Relaxed point defects in AlSCl7 (Pc)

Each is one defect in a periodic cell, named by the atoms that it adds and removes. Nearby atoms may have rearranged, and its site needn't be the most stable one. Unless it was free, the lattice is the bulk crystal's, which may come from another functional.

Si in place of one Al atom (Al7Cl56S8Si, charge +1), loosely relaxed in r2SCAN+rVV10:
72
Lattice="-3.7464 0 -12.0602 13.0982 0 0.1814 6.5491 -12.4732 0.0907" pbc="T T T"
Al 2.771 -6.207 -11.899
Al 9.259 -12.442 -11.817
Al 9.271 -6.177 -11.846
Cl -0.24 -2.789 -10.696
Cl 6.017 -2.546 -10.661
Cl 6.227 -8.867 -10.613
Cl 12.68 -8.866 -10.575
Cl 15.191 -12.037 -10.007
Cl 2.149 -5.511 -9.963
Cl 8.683 -11.728 -9.874
S 4.602 -9.754 -9.873
S 11.067 -9.848 -9.889
Cl 8.683 -5.392 -9.935
S 11.204 -3.731 -9.873
S 4.475 -3.616 -9.944
Cl 5.41 -4.936 -8.772
Cl 11.934 -11.218 -8.712
Cl 5.413 -11.144 -8.681
Cl 11.977 -5.121 -8.678
Cl 3.89 -8.451 -8.553
Cl 3.665 -2.391 -8.591
Cl 10.421 -2.437 -8.556
Cl 10.303 -8.586 -8.548
Cl 0.187 -0.955 -7.453
Cl 6.823 -7.193 -7.416
Cl 6.739 -0.981 -7.446
Cl 13.333 -7.302 -7.266
Cl 3.434 -6.67 -6.17
Cl 3.42 -0.479 -6.15
Cl 10.024 -6.7 -6.086
Cl 1.047 -4.157 -6.059
Cl 9.941 -0.537 -6.132
Cl 7.693 -10.338 -5.962
Cl 7.718 -4.098 -6.002
Cl 14.237 -10.392 -5.889
Al 7.929 -6.23 -5.87
Al 7.852 -0.052 -5.872
Al 7.882 -12.47 -5.835
Al 14.421 -6.277 -5.742
Cl 4.791 -9.799 -4.711
Cl 4.729 -3.575 -4.725
Cl 11.324 -9.779 -4.586
Cl 11.241 -3.594 -4.646
Cl 7.285 -6.954 -3.955
S 9.609 -2.651 -3.966
S 3.118 -2.635 -4.009
Cl 7.199 -0.774 -3.961
Cl 0.678 -0.717 -4.006
S 9.715 -8.787 -3.927
S 16.269 -8.835 -3.832
Cl 13.838 -7.015 -3.812
Cl 4.019 -7.49 -2.804
Cl 3.96 -1.291 -2.791
Cl 10.424 -1.285 -2.754
Cl 10.542 -7.441 -2.71
Cl 2.375 -3.941 -2.687
Cl 8.893 -10.061 -2.614
Cl 8.871 -3.927 -2.617
Cl 15.522 -10.135 -2.5
Cl 5.36 -5.265 -1.36
Cl 11.935 -5.154 -1.317
Cl 11.774 -11.5 -1.229
Cl 18.618 -11.426 -1.155
Cl 12.784 -2.019 -0.191
Cl 8.498 -12.131 -0.078
Cl 15.089 -11.953 -0.071
Cl 8.604 -5.725 -0.084
Cl 15.125 -5.812 -0.043
Cl 6.273 -2.102 0.039
Cl 6.327 -8.347 0.071
Cl 12.713 -8.301 0.124
Si 13.06 -0.046 0.12

Si in place of one Al atom (Al7Cl56S8Si, charge -1), loosely relaxed in r2SCAN+rVV10:
72
Lattice="-3.7464 0 -12.0602 13.0982 0 0.1814 6.5491 -12.4732 0.0907" pbc="T T T"
Al 2.739 -6.307 -11.933
Al 9.317 -6.165 -11.827
Si 8.966 -0.349 -11.691
Cl 7.225 -1.483 -11.254
Cl 6.054 -8.866 -10.773
Cl 12.721 -8.972 -10.56
Cl -0.137 -2.801 -10.622
Cl 8.579 -11.636 -9.967
S 4.47 -9.814 -9.992
Cl 2.007 -5.74 -10.031
S 4.559 -3.307 -9.98
S 11.072 -9.929 -9.908
Cl 8.747 -5.398 -9.915
S 11.268 -3.704 -9.858
Cl 15.391 -11.842 -9.729
Cl 11.883 -11.37 -8.782
Cl 5.389 -11.125 -8.773
Cl 5.412 -4.686 -8.788
Cl 3.33 -2.322 -8.725
Cl 3.793 -8.478 -8.641
Cl 11.975 -5.107 -8.631
Cl 10.457 -2.401 -8.569
Cl 10.351 -8.678 -8.517
Cl 6.816 -7.274 -7.411
Cl 6.648 -1.101 -7.396
Cl 0.23 -0.93 -7.445
Cl 13.309 -7.348 -7.201
Cl 10.007 -6.784 -6.066
Cl 3.416 -6.65 -6.132
Cl 9.875 -0.6 -6.088
Cl 0.973 -4.183 -6.007
Cl 3.407 -0.396 -6.007
Cl 14.145 -10.476 -5.885
Al 7.906 -6.311 -5.877
Cl 7.731 -4.172 -5.942
Al 7.775 -0.138 -5.87
Al 1.305 -0.004 -5.857
Cl 7.615 -10.345 -5.846
Al 14.407 -6.294 -5.712
Cl 4.745 -3.48 -4.755
Cl 4.773 -9.795 -4.712
Cl 11.204 -3.649 -4.575
Cl 11.236 -9.863 -4.481
S 3.102 -2.618 -4.011
Cl 0.598 -0.791 -3.991
Cl 7.263 -7.006 -3.944
S 9.573 -2.721 -3.862
Cl 7.154 -0.813 -3.925
S 9.646 -8.83 -3.826
S 16.247 -8.835 -3.837
Cl 13.819 -7.046 -3.783
Cl 3.994 -7.474 -2.816
Cl 10.525 -7.466 -2.659
Cl 2.42 -4.008 -2.737
Cl 10.404 -1.363 -2.658
Cl 3.856 -1.273 -2.743
Cl 15.504 -10.129 -2.492
Cl 8.814 -10.039 -2.457
Cl 8.863 -4.017 -2.51
Cl 5.364 -5.304 -1.41
Cl 11.675 -11.382 -1.317
Cl 11.961 -5.186 -1.308
Cl 18.457 -11.669 -1.063
Cl 14.942 -11.874 -0.16
Cl 8.565 -5.883 -0.163
Cl 13.76 -2.08 -0.22
Cl 6.253 -8.45 -0.079
Cl 6.123 -2.006 -0.134
Cl 8.229 -11.769 -0.007
Cl 15.175 -5.795 -0.034
Cl 12.797 -8.293 0.139
Al 12.868 -12.368 0.151

Si in place of one Al atom (Al7Cl56S8Si, atomic moments summing to 0.7 μB), loosely relaxed in r2SCAN+rVV10:
72
Lattice="-3.7464 0 -12.0602 13.0982 0 0.1814 6.5491 -12.4732 0.0907" pbc="T T T"
Al 9.305 -12.409 -11.816
Al 9.428 -6.268 -11.833
Cl 6.201 -8.806 -11.016
Cl 12.825 -8.891 -10.584
Cl -0.3 -2.739 -10.608
Cl 6.062 -2.597 -10.601
Cl 15.206 -12.258 -10.011
Cl 2.107 -5.481 -10.037
Cl 8.761 -11.665 -9.884
S 11.185 -9.857 -9.932
S 4.414 -9.529 -9.94
Cl 8.772 -5.626 -9.891
S 4.482 -3.659 -9.942
S 11.178 -3.729 -9.778
Cl 5.375 -5.038 -8.809
Cl 12.019 -11.229 -8.726
Cl 5.398 -10.754 -8.701
Cl 2.808 -9.009 -8.561
Cl 10.405 -8.592 -8.602
Cl 11.997 -5.102 -8.585
Cl 3.698 -2.437 -8.564
Cl 10.374 -2.459 -8.448
Cl 0.191 -0.91 -7.466
Cl 6.683 -7.265 -7.392
Cl 6.746 -1.028 -7.38
Cl 13.292 -7.222 -7.139
Cl 3.429 -0.459 -6.176
Cl 9.934 -6.792 -6.106
Cl 3.453 -6.583 -6.07
Cl 9.92 -0.443 -6.09
Cl 7.68 -4.165 -6.011
Cl 1.059 -4.092 -5.99
Al 7.884 -12.452 -5.856
Cl 7.727 -10.313 -5.919
Al 7.842 -6.305 -5.887
Al 7.818 -0.061 -5.806
Cl 14.048 -10.422 -5.733
Al 14.455 -6.214 -5.655
Cl 4.814 -9.671 -4.752
Cl 11.286 -3.582 -4.667
Cl 4.745 -3.518 -4.73
Cl 11.274 -9.805 -4.528
S 9.64 -2.655 -3.985
S 3.141 -2.56 -4.016
Cl 0.708 -0.709 -4.015
S 9.665 -8.818 -3.854
Cl 7.249 -6.972 -3.933
Cl 7.224 -0.87 -3.905
S 16.289 -8.753 -3.831
Cl 13.837 -6.953 -3.735
Cl 4.012 -7.402 -2.797
Cl 10.448 -1.283 -2.779
Cl 3.997 -1.208 -2.81
Cl 2.405 -3.849 -2.67
Cl 10.514 -7.475 -2.646
Cl 8.928 -3.941 -2.628
Cl 8.862 -10.086 -2.534
Cl 15.617 -10.097 -2.488
Cl 5.377 -5.103 -1.447
Cl 11.852 -11.476 -1.257
Cl 11.966 -5.271 -1.23
Cl 18.67 -11.495 -1.112
Cl 12.837 -2.135 -0.295
Cl 8.542 -12.225 -0.058
Cl 15.146 -11.982 -0.097
Cl 6.225 -8.233 -0.142
Cl 8.563 -5.631 -0.144
Cl 13.176 -8.383 -0.034
Cl 15.241 -5.651 0.016
Al 6.476 -6.123 0.07
Cl 6.269 -2.067 0.076
Si 13.119 -0.173 0.122

One Cl vacancy (Al8Cl55S8, charge +1), loosely relaxed in r2SCAN+rVV10:
71
Lattice="-3.7464 0 -12.0602 13.0982 0 0.1814 6.5491 -12.4732 0.0907" pbc="T T T"
Al 2.796 -6.279 -11.931
Al 9.268 -6.188 -11.819
Al 9.293 -12.426 -11.749
Cl -0.555 -2.498 -10.901
Cl 6.261 -2.768 -10.787
Cl 6.125 -8.914 -10.696
Cl 12.719 -8.891 -10.582
S 4.645 -3.715 -10.078
S 4.486 -9.842 -10.022
Cl 2.151 -5.505 -10.039
S 10.98 -3.53 -10.001
Cl 15.133 -11.713 -9.936
S 11.103 -9.831 -9.863
Cl 8.693 -5.459 -9.885
Cl 8.677 -11.735 -9.813
Cl 5.458 -5.085 -8.875
Cl 5.286 -11.203 -8.802
Cl 3.74 -8.555 -8.685
Cl 11.902 -4.776 -8.738
Cl 3.943 -2.404 -8.735
Cl 10.091 -2.275 -8.731
Cl 11.937 -11.178 -8.646
Cl 10.381 -8.507 -8.544
Cl -0.011 -1.229 -7.703
Cl 6.828 -7.374 -7.394
Cl 6.707 -0.933 -7.312
Cl 13.361 -6.967 -7.243
Cl 3.21 -0.759 -6.297
Cl 3.548 -6.613 -6.16
Cl 1.496 -3.853 -6.196
Cl 10.002 -6.629 -6.141
Al 1.261 -1.535 -6.058
Cl 9.948 -0.505 -6.071
Cl 7.55 -4.191 -5.96
Cl 14.281 -10.289 -5.899
Al 7.885 -6.311 -5.877
Al 1.492 -6.136 -5.931
Al 14.429 -12.43 -5.736
Cl 4.57 -9.921 -4.673
Cl 11.516 -9.685 -4.56
Cl 11.049 -3.693 -4.549
Cl 4.988 -3.501 -4.41
Cl 0.548 -1.11 -4.138
Cl 7.319 -7.092 -3.956
S 9.846 -8.758 -3.931
S 9.516 -2.593 -3.859
Cl 7.242 -0.591 -3.876
Cl 13.878 -6.568 -3.815
S 16.186 -8.829 -3.732
S 3.342 -2.6 -3.73
Cl 4.059 -7.526 -2.755
Cl 10.603 -7.374 -2.714
Cl 10.442 -1.268 -2.693
Cl 9.044 -10.068 -2.649
Cl 4.066 -1.124 -2.613
Cl 8.7 -3.816 -2.508
Cl 15.357 -10.04 -2.388
Cl 2.592 -3.865 -2.388
Cl 18.433 -11.461 -1.362
Cl 5.443 -5.312 -1.421
Cl 11.891 -5.177 -1.269
Cl 11.904 -11.394 -1.182
Cl 8.531 -11.881 -0.177
Cl 8.635 -5.853 -0.14
Cl 15.132 -11.976 0.046
Cl 6.298 -8.405 0.012
Cl 15.124 -5.787 -0.002
Cl 6.247 -2.072 0.041
Cl 12.838 -2.056 -0.043
Cl 12.764 -8.307 0.12
Al 19.543 -12.394 0.204

One Cl vacancy (Al8Cl55S8, charge -1), relaxed in r2SCAN+rVV10:
71
Lattice="-3.7464 0 -12.0602 13.0982 0 0.1814 6.5491 -12.4732 0.0907" pbc="T T T"
Al 9.289 -12.417 -11.835
Al 9.354 -6.242 -11.848
Al 9.344 -0.064 -11.842
Cl -0.424 -2.64 -10.752
Cl 6.186 -2.722 -10.678
Cl 6.307 -8.908 -10.59
Cl 12.729 -8.911 -10.582
Cl 2.041 -5.345 -10.064
S 4.667 -9.952 -10.015
S 4.539 -3.669 -10.013
Cl 8.657 -11.714 -9.92
S 11.103 -9.866 -9.886
Cl 8.697 -5.581 -9.916
S 11.07 -3.611 -9.874
Cl 15.252 -11.902 -9.825
Cl 5.344 -5.062 -8.826
Cl 11.94 -11.226 -8.68
Cl 11.923 -4.958 -8.659
Cl 3.8 -2.378 -8.668
Cl 3.792 -8.749 -8.644
Cl 10.332 -8.581 -8.56
Cl 10.299 -2.327 -8.555
Cl 0.171 -0.946 -7.515
Cl 6.741 -7.224 -7.335
Cl 13.313 -7.207 -7.292
Cl 6.749 -1.015 -7.331
Cl 3.408 -0.487 -6.233
Cl 3.426 -6.668 -6.143
Cl 1.098 -4.11 -6.051
Cl 9.978 -0.456 -6.072
Cl 9.977 -6.752 -6.045
Al 1.304 -0.022 -5.995
Cl 7.688 -10.353 -5.922
Cl 7.697 -4.139 -5.948
Cl 14.165 -10.378 -5.821
Al 7.885 -6.274 -5.821
Al 14.432 -6.242 -5.757
Al 7.885 -0.027 -5.822
Cl 4.782 -9.717 -4.691
Cl 4.724 -3.563 -4.729
Cl 11.264 -9.851 -4.561
Cl 11.312 -3.57 -4.586
Cl 0.728 -0.767 -4.053
S 3.126 -2.557 -4.041
Cl 7.261 -6.97 -3.886
S 9.699 -2.596 -3.891
Cl 7.289 -0.772 -3.893
S 9.654 -8.895 -3.835
S 16.249 -8.783 -3.82
Cl 13.777 -6.969 -3.844
Cl 4.003 -1.207 -2.856
Cl 3.953 -7.388 -2.819
Cl 2.341 -3.806 -2.685
Cl 10.552 -1.234 -2.693
Cl 10.515 -7.545 -2.636
Cl 8.938 -3.878 -2.551
Cl 8.916 -10.179 -2.492
Cl 15.54 -10.076 -2.457
Cl 5.325 -5.067 -1.476
Cl 11.939 -11.46 -1.335
Cl 11.889 -5.303 -1.276
Cl 18.486 -11.526 -1.191
Cl 8.628 -12.184 -0.216
Cl 8.479 -5.763 -0.161
Cl 5.975 -8.2 -0.077
Cl 15.137 -11.972 -0.015
Cl 13.059 -8.37 0.022
Cl 15.167 -5.655 -0.023
Cl 6.277 -2.074 0.007
Al 6.362 -6.117 0.073
Cl 12.819 -2.201 0.059

One Al vacancy (Al7Cl56S8, charge -3), loosely relaxed in r2SCAN+rVV10:
71
Lattice="-3.7464 0 -12.0602 13.0982 0 0.1814 6.5491 -12.4732 0.0907" pbc="T T T"
Cl 2.562 -2.115 -11.942
Al 9.357 -6.284 -11.836
Al 9.349 -12.471 -11.726
Cl 9.106 -2.362 -11.639
Cl -0.902 -2.263 -10.927
Cl 5.957 -8.845 -10.792
Cl 6.585 -2.977 -10.673
Cl 12.76 -8.876 -10.582
S 4.157 -10.078 -10.172
Cl 2.082 -5.438 -10.092
S 4.774 -3.74 -10.051
S 10.704 -3.395 -9.998
S 11.154 -9.836 -9.858
Cl 8.714 -5.74 -9.868
Cl 8.756 -11.733 -9.802
Cl 15.356 -11.348 -9.629
Cl 5.277 -11.344 -9.068
Cl 5.395 -5.248 -8.906
Cl 12.043 -11.17 -8.654
Cl 3.617 -8.698 -8.724
Cl 11.931 -4.539 -8.672
Cl 4.118 -2.428 -8.673
Cl 9.926 -2.244 -8.561
Cl 10.407 -8.543 -8.521
Cl 0.216 -1.124 -7.531
Cl 6.727 -7.477 -7.396
Cl 6.9 -0.902 -7.358
Cl 13.37 -7.129 -7.271
Cl 3.444 -0.577 -6.275
Cl 9.9 -6.674 -6.153
Cl 3.512 -6.753 -6.108
Cl 7.394 -4.282 -6.102
Cl 10.093 -0.292 -6.07
Cl 7.634 -10.507 -5.972
Cl 1.344 -4.09 -6.035
Al 1.334 -0.155 -6.012
Al 7.788 -6.38 -5.907
Al 1.43 -6.229 -5.929
Cl 14.273 -10.243 -5.85
Al 14.558 -12.364 -5.742
Cl 4.744 -9.807 -4.609
Cl 4.812 -3.553 -4.624
Cl 11.393 -3.503 -4.581
Cl 11.211 -10.017 -4.528
Cl 0.795 -0.846 -4.057
Cl 7.188 -7.049 -3.956
S 3.178 -2.561 -3.973
S 9.724 -2.551 -3.995
Cl 7.299 -0.605 -3.942
S 9.624 -9.026 -3.79
S 16.222 -8.84 -3.766
Cl 13.842 -6.914 -3.828
Cl 4.027 -1.191 -2.778
Cl 10.504 -7.597 -2.712
Cl 3.947 -7.471 -2.735
Cl 2.389 -3.803 -2.613
Cl 8.935 -3.776 -2.612
Cl 10.728 -0.788 -2.569
Cl 15.433 -10.111 -2.445
Cl 8.95 -10.33 -2.142
Cl 5.326 -5.172 -1.453
Cl 18.27 -11.704 -1.336
Cl 11.884 -5.378 -1.261
Cl 11.984 -11.513 -1.206
Cl 8.391 -11.751 -0.311
Cl 8.525 -5.776 -0.23
Cl 6.115 -8.3 -0.099
Cl 13.16 -8.415 0.005
Cl 15.142 -5.603 0.008
Cl 15.181 -12.002 0.099
Al 6.444 -6.186 0.067

One Al vacancy (Al7Cl56S8, charge -2, atomic moments summing to 0.8 μB), loosely relaxed in r2SCAN+rVV10:
71
Lattice="-3.7464 0 -12.0602 13.0982 0 0.1814 6.5491 -12.4732 0.0907" pbc="T T T"
Al 2.669 -6.142 -11.952
Al 9.291 -12.446 -11.783
Al 9.371 -6.316 -11.85
Cl 9.111 -2.435 -11.703
Cl 5.863 -8.954 -10.91
Cl -0.919 -2.273 -10.917
Cl 6.59 -2.955 -10.712
Cl 12.733 -8.888 -10.559
S 4.065 -10.077 -10.118
Cl 2.078 -5.369 -10.053
S 4.781 -3.692 -10.057
S 10.687 -3.424 -10.008
S 11.13 -9.86 -9.85
Cl 8.702 -5.762 -9.898
Cl 8.745 -11.747 -9.832
Cl 15.26 -11.232 -9.39
Cl 5.225 -11.404 -9.134
Cl 5.414 -5.162 -8.866
Cl 3.692 -8.686 -8.681
Cl 4.135 -2.345 -8.715
Cl 11.995 -11.197 -8.635
Cl 11.887 -4.531 -8.64
Cl 9.824 -2.271 -8.619
Cl 10.371 -8.574 -8.524
Cl 0.209 -1.121 -7.601
Cl 6.777 -7.374 -7.343
Cl 13.371 -7.199 -7.278
Cl 6.895 -0.919 -7.203
Cl 3.435 -0.571 -6.294
Cl 3.521 -6.737 -6.166
Cl 7.682 -10.473 -6.086
Cl 9.985 -6.691 -6.108
Al 1.326 -0.132 -6.093
Cl 7.561 -4.203 -6
Cl 1.254 -4.13 -6.037
Al 7.883 -6.317 -5.869
Cl 10.126 -0.36 -5.941
Al 14.523 -6.268 -5.766
Cl 14.317 -10.268 -5.73
Al 14.592 -12.385 -5.622
Cl 4.898 -9.73 -4.665
Cl 4.775 -3.555 -4.67
Cl 11.266 -9.984 -4.553
Cl 11.334 -3.557 -4.553
Cl 0.736 -0.805 -4.145
S 3.139 -2.579 -4.015
S 9.677 -8.954 -3.881
Cl 7.32 -7.008 -3.911
S 16.365 -8.805 -3.782
Cl 13.904 -6.969 -3.829
S 9.787 -2.529 -3.806
Cl 7.378 -0.61 -3.786
Cl 4.065 -7.384 -2.802
Cl 3.978 -1.197 -2.821
Cl 10.564 -7.585 -2.726
Cl 2.369 -3.823 -2.651
Cl 8.826 -10.198 -2.508
Cl 8.978 -3.809 -2.499
Cl 10.777 -1.178 -2.527
Cl 15.681 -10.086 -2.4
Cl 5.351 -5.124 -1.448
Cl 11.869 -5.44 -1.286
Cl 11.767 -11.516 -1.17
Cl 18.445 -11.755 -1.102
Cl 7.843 -11.819 -0.562
Cl 8.51 -5.796 -0.205
Cl 15.113 -11.926 -0.024
Cl 13.149 -8.447 -0.005
Cl 6.058 -8.253 -0.029
Cl 15.153 -5.625 -0.004
Cl 6.333 -2.094 0.038

One interstitial Cl atom (Al8Cl57S8, charge +1), loosely relaxed in r2SCAN+rVV10:
73
Lattice="-3.7464 0 -12.0602 13.0982 0 0.1814 6.5491 -12.4732 0.0907" pbc="T T T"
Cl 8.949 -8.307 -11.881
Al 2.775 -6.256 -11.901
Al 9.245 -6.188 -11.796
Al 2.765 -0.027 -11.831
Cl -0.464 -2.596 -10.856
Cl 6.148 -9.021 -10.713
Cl 6.173 -2.72 -10.717
Cl 12.732 -8.96 -10.619
S 4.505 -9.958 -10.031
Cl 2.118 -5.471 -10.02
S 4.52 -3.618 -10.028
Cl 15.137 -11.731 -9.919
S 11.119 -9.881 -9.882
Cl 8.651 -5.412 -9.877
S 11.054 -3.588 -9.95
Cl 8.671 -11.779 -9.823
Cl 5.314 -11.382 -8.887
Cl 5.285 -4.968 -8.767
Cl 11.939 -11.226 -8.659
Cl 11.946 -4.876 -8.707
Cl 3.788 -2.295 -8.726
Cl 10.22 -2.3 -8.673
Cl 3.833 -8.696 -8.625
Cl 10.414 -8.542 -8.564
Cl 7.123 -7.256 -7.587
Cl 0.119 -1.242 -7.544
Cl 13.415 -7.154 -7.356
Cl 6.687 -0.984 -7.336
Cl 7.157 -9.294 -6.514
Cl 1.622 -4.105 -6.287
Cl 7.77 -4.109 -6.237
Cl 3.296 -0.506 -6.157
Cl 3.564 -6.949 -6.128
Cl 10.156 -6.688 -6.055
Cl 9.931 -0.471 -6.143
Al 1.52 -6.227 -6.047
Cl 14.155 -10.327 -5.889
Al 8.106 -6.161 -5.871
Al 14.398 -12.457 -5.765
Al 1.205 -0.634 -5.849
Cl 7.067 -11.071 -5.1
Cl 5.024 -3.68 -4.573
Cl 11.125 -3.659 -4.57
Cl 4.239 -10.067 -4.456
Cl 11.463 -9.699 -4.452
Cl 7.246 -6.841 -4.066
Cl 0.67 -1.498 -3.97
Cl 13.789 -6.696 -3.939
S 3.354 -2.789 -3.931
S 9.577 -2.567 -3.915
Cl 7.259 -0.661 -3.906
S 9.832 -8.77 -3.763
S 15.92 -8.799 -3.666
Cl 3.882 -7.539 -2.707
Cl 4.073 -1.374 -2.715
Cl 10.47 -1.23 -2.737
Cl 10.603 -7.319 -2.635
Cl 2.57 -4.087 -2.646
Cl 8.724 -3.794 -2.586
Cl 9.106 -10.022 -2.386
Cl 14.947 -9.879 -2.302
Cl 5.414 -5.332 -1.411
Cl 18.411 -11.47 -1.334
Cl 11.889 -5.169 -1.256
Cl 11.926 -11.523 -1.203
Cl 8.513 -11.981 -0.202
Cl 8.612 -5.78 -0.074
Cl 15.098 -5.818 0.019
Cl 12.774 -2.096 0.015
Cl 15.15 -12.041 0.09
Cl 6.312 -8.39 0.064
Cl 6.297 -2.155 0.053
Al 19.511 -12.44 0.216

One interstitial Cl atom (Al8Cl57S8, charge -1), loosely relaxed in r2SCAN+rVV10:
73
Lattice="-3.7464 0 -12.0602 13.0982 0 0.1814 6.5491 -12.4732 0.0907" pbc="T T T"
Cl 2.525 -8.285 -11.917
Al 2.799 -6.158 -11.906
Al 9.233 -12.415 -11.778
Al 15.866 -12.411 -11.744
Cl -0.413 -2.701 -10.777
Cl 12.742 -8.952 -10.67
Cl 6.302 -2.677 -10.701
Cl 6.117 -8.88 -10.6
S 11.122 -9.891 -9.953
Cl 8.658 -5.536 -9.967
Cl 2.192 -5.292 -10.045
S 4.627 -3.574 -10.028
S 4.52 -9.875 -9.9
S 11.107 -3.738 -9.916
Cl 15.243 -11.78 -9.791
Cl 8.665 -11.667 -9.848
Cl 12.017 -5.144 -8.826
Cl 5.386 -4.94 -8.781
Cl 5.39 -11.26 -8.743
Cl 11.959 -11.254 -8.747
Cl 3.885 -2.238 -8.748
Cl 10.397 -8.595 -8.611
Cl 3.741 -8.647 -8.528
Cl 10.346 -2.53 -8.509
Cl 13.636 -7.221 -7.542
Cl 0.234 -1.066 -7.514
Cl 6.579 -7.271 -7.43
Cl 6.781 -1 -7.431
Cl 2.114 -4.08 -6.377
Cl 9.768 -6.984 -6.252
Cl 3.463 -0.528 -6.199
Cl 14.312 -10.27 -6.137
Cl 3.421 -6.971 -6.11
Cl 7.701 -10.463 -5.953
Cl 9.919 -0.524 -6.043
Al 1.355 -0.125 -5.961
Al 14.407 -12.382 -5.852
Al 7.742 -6.39 -5.881
Cl 7.636 -4.246 -5.92
Al 14.38 -6.098 -5.804
Cl 12.333 -5.172 -5.586
Cl 4.672 -9.935 -4.695
Cl 11.295 -9.886 -4.617
Cl 4.975 -3.524 -4.608
Cl 10.841 -3.498 -4.309
S 3.243 -2.674 -4.051
Cl 0.71 -0.89 -4.063
S 9.679 -8.897 -3.952
Cl 6.997 -0.356 -4.04
S 16.168 -8.817 -3.899
Cl 7.219 -7.131 -3.939
Cl 14.053 -7.137 -3.843
S 9.361 -2.298 -3.639
Cl 4.005 -7.544 -2.842
Cl 10.544 -7.48 -2.835
Cl 2.443 -4.029 -2.816
Cl 3.922 -1.321 -2.721
Cl 10.36 -0.946 -2.568
Cl 8.955 -10.135 -2.549
Cl 15.334 -10.07 -2.523
Cl 8.501 -3.444 -2.239
Cl 5.446 -5.242 -1.424
Cl 11.892 -5.245 -1.367
Cl 11.862 -11.429 -1.23
Cl 18.511 -11.33 -1.153
Cl 8.611 -11.976 -0.08
Cl 8.652 -5.792 -0.08
Cl 15.11 -5.81 -0.106
Cl 15.083 -12.04 0.023
Cl 12.83 -2.057 0.024
Cl 12.771 -8.359 0.065
Cl 6.149 -2.062 0.085
Al 13.013 -6.236 0.152

One interstitial Cl atom (Al8Cl57S8, charge -2, atomic moments summing to 0.7 μB), loosely relaxed in r2SCAN+rVV10:
73
Lattice="-3.7464 0 -12.0602 13.0982 0 0.1814 6.5491 -12.4732 0.0907" pbc="T T T"
Cl 2.524 -8.264 -11.894
Al 2.815 -6.138 -11.879
Al 2.795 -0.007 -11.84
Cl -0.337 -2.692 -11.256
Cl 6.35 -2.688 -10.671
Cl 6.167 -8.919 -10.557
Cl 12.689 -8.885 -10.647
Cl 8.543 -5.769 -10.095
Cl 2.22 -5.28 -10.019
S 4.676 -3.591 -10.005
S 4.536 -9.901 -9.905
S 11.092 -9.841 -9.917
S 11.011 -3.356 -9.909
Cl 8.736 -11.811 -9.802
Cl 15.179 -11.675 -9.845
Cl 5.359 -11.341 -8.781
Cl 5.429 -4.959 -8.754
Cl 11.965 -4.704 -8.797
Cl 11.96 -11.16 -8.674
Cl 3.937 -2.257 -8.718
Cl 10.349 -8.527 -8.604
Cl 3.778 -8.682 -8.51
Cl 9.585 -2.689 -8.393
Cl 13.704 -7.24 -7.532
Cl 0.144 -1.146 -7.505
Cl 6.613 -7.315 -7.381
Cl 6.789 -0.902 -7.331
Cl 2.13 -4.083 -6.364
Cl 9.778 -6.907 -6.224
Cl 3.406 -0.59 -6.191
Cl 3.494 -6.941 -6.102
Cl 7.678 -10.52 -6.018
Cl 14.269 -10.208 -6.018
Al 1.293 -0.188 -5.988
Cl 7.55 -4.245 -5.863
Cl 9.934 -0.364 -5.853
Al 7.742 -6.38 -5.844
Al 14.419 -6.115 -5.82
Al 14.408 -12.317 -5.726
Cl 12.376 -5.216 -5.535
Cl 4.784 -9.857 -4.71
Cl 11.297 -9.892 -4.695
Cl 4.942 -3.546 -4.564
Cl 10.895 -3.432 -4.405
Cl 0.662 -0.892 -4.061
S 9.687 -8.919 -3.996
S 3.204 -2.721 -3.983
S 16.247 -8.772 -3.917
Cl 14.122 -7.17 -3.852
Cl 7.254 -7.135 -3.896
Cl 6.973 -0.352 -3.939
S 9.375 -2.319 -3.675
Cl 10.57 -7.513 -2.869
Cl 4.06 -7.495 -2.845
Cl 2.432 -4.098 -2.756
Cl 3.88 -1.365 -2.656
Cl 8.972 -10.176 -2.6
Cl 15.435 -10.05 -2.542
Cl 10.309 -0.99 -2.518
Cl 8.607 -3.593 -2.326
Cl 11.93 -5.356 -1.469
Cl 5.482 -5.228 -1.412
Cl 18.464 -11.253 -1.219
Cl 11.822 -11.572 -1.133
Cl 15.113 -5.938 -0.161
Cl 8.533 -11.906 -0.131
Cl 12.814 -8.507 -0.067
Cl 8.675 -5.806 -0.066
Cl 12.712 -1.967 -0.058
Cl 15.15 -11.879 0.048
Cl 6.558 -2.127 0.006
Al 13.033 -6.37 0.07
Al 19.535 -12.337 0.268
